Relaxed crystal structures

LuScO2 (R-3m), relaxed in r2SCAN:
{"group": "R-3m", "cell": {"a": 3.466, "c": 18.294}, "sites": [["Lu", "3a", 0, 0, 0], ["Sc", "3b", 0, 0, 0.5], ["O", "6c", 0, 0, 0.3894]]}

Lu3Co2Ge7 (Cmmm), relaxed in r2SCAN:
{"group": "Cmmm", "cell": {"a": 4.143, "b": 24.693, "c": 4.088}, "sites": [["Lu", "2a", 0, 0, 0], ["Lu", "4j", 0, 0.3161, 0.5], ["Co", "4i", 0, 0.1293, 0], ["Ge", "2c", 0.5, 0, 0.5], ["Ge", "4i", 0, 0.2207, 0], ["Ge", "4i", 0, 0.4104, 0], ["Ge", "4j", 0, 0.0882, 0.5]]}

Lu2RuCu3Si4 (P-4m2), relaxed in r2SCAN:
{"group": "P-4m2", "cell": {"a": 3.901, "c": 10.005}, "sites": [["Lu", "2g", 0, 0.5, 0.2548], ["Ru", "1a", 0, 0, 0], ["Cu", "1b", 0.5, 0.5, 0], ["Cu", "1c", 0.5, 0.5, 0.5], ["Cu", "1d", 0, 0, 0.5], ["Si", "2g", 0, 0.5, 0.633], ["Si", "2g", 0, 0.5, 0.8656]]}

Lu2RuCu3Si4 (Pma2), no spin, relaxed in r2SCAN:
{"group": "Pma2", "cell": {"a": 7.879, "b": 7.895, "c": 9.854}, "sites": [["Lu", "2c", 0.25, 0.0005, 0], ["Lu", "2c", 0.25, 0.5031, 0.0011], ["Lu", "4d", 0.0016, 0.749, 0.506], ["Ru", "2a", 0, 0, 0.2538], ["Ru", "2c", 0.25, 0.7366, 0.2518], ["Cu", "2a", 0, 0, 0.7523], ["Cu", "2b", 0, 0.5, 0.2513], ["Cu", "2b", 0, 0.5, 0.7541], ["Cu", "2c", 0.25, 0.2456, 0.2532], ["Cu", "2c", 0.25, 0.2504, 0.7526], ["Cu", "2c", 0.25, 0.7501, 0.753], ["Si", "2c", 0.25, 0.495, 0.3875], ["Si", "2c", 0.25, 0.5005, 0.6218], ["Si", "2c", 0.25, 0.9904, 0.3813], ["Si", "2c", 0.25, 1.0006, 0.6207], ["Si", "4d", 0.0005, 0.2505, 0.8846], ["Si", "4d", 0.0018, 0.7531, 0.1215]]}
